Crystal record: Na2ZrSeO6 (R-3)

This crystal was derived from Na2ZrTeO6 (R-3; itself a constructed crystal) by replacing Te by Se.

How was it computed?
VASP relaxed the cell in PBEsol, with PBE PAW potentials (O, Na_pv, Se, Zr_sv), a 520 eV cutoff, Gaussian smearing of 0.02 eV. A copy was also relaxed with the hybrid HSE06 (VASP) and the machine-learned potential MACE-MPA-0.

Computing times, on virtual CPUs of a shared AMD EPYC server
Method | k-points | One run
PBEsol (VASP) | 6×6×6 | not given
r2SCAN (GPAW) | 6×6×6 | 5.5 min on 8 CPUs
HSEsol (VASP) | 3×3×3 | not given
HSE06 (VASP) | 3×3×3 | not given
RPA@r2SCAN (VASP) | n/a | not given
MACE-MPA-0 | n/a | 1 s on 1 CPU
One run is the wall time to compute the 10-atom cell from scratch, at fixed geometry with those k-points, plus any analysis of its bands, orbitals and charges, which differs between methods. Semilocal runs correct the energies, forces and stresses of HSE06 (VASP) for a coarse k-mesh, and a single run's time leaves them out. The RPA's time for a cell covers about twenty starts of its program, on the primitive cell and several k-meshes, which count as one run.

The HSE06 k-mesh is coarse, which can put its gap about 0.05 eV off.

Where are the atoms?
The crystal is trigonal (R-3). Its primitive cell in JSON:
{"lattice_angstrom": [[2.697, 1.5571, 4.4068], [-2.697, 1.5571, 4.4068], [0.0, -3.1142, 4.4068]], "species": ["O", "O", "O", "O", "O", "O", "Na", "Na", "Zr", "Se"], "fractional": [[0.2093, 0.3255, 0.73], [0.7907, 0.6745, 0.27], [0.3255, 0.73, 0.2093], [0.6745, 0.27, 0.7907], [0.73, 0.2093, 0.3255], [0.27, 0.7907, 0.6745], [0.7486, 0.7486, 0.7486], [0.2514, 0.2514, 0.2514], [0.0, 0.0, 0.0], [0.5, 0.5, 0.5]]}

What does the calculation predict?
Method | Band gap (eV) | Formation energy (eV/atom) | Volume per atom (Å³) | Mean static permittivity
PBEsol | 1.75 | −1.905 | 11.10 | 26.2
HSE06 | 3.78 | −1.881 | 10.98 | n/a
MACE-MPA-0 | n/a | n/a | 11.65 | n/a

In PBEsol the gap is indirect; the valence edge is mainly O p; the conduction edge is mainly O p, Zr d and Se s. SCAN+rVV10 in the program VASP has no result, as its relaxation didn't settle in 14 steps.

What is known of its stability?
At 0 K, PBEsol finds no imaginary vibration at the zone centre. The RPA's numerical error is about 5 meV per atom in a crystal with a clear gap and 15 in one without, or at times three times that, so it doesn't resolve smaller differences. In RPA@r2SCAN (VASP), at the PBEsol geometry and so with some strain energy, this crystal's formation energy from the elements is −1.996 eV/atom.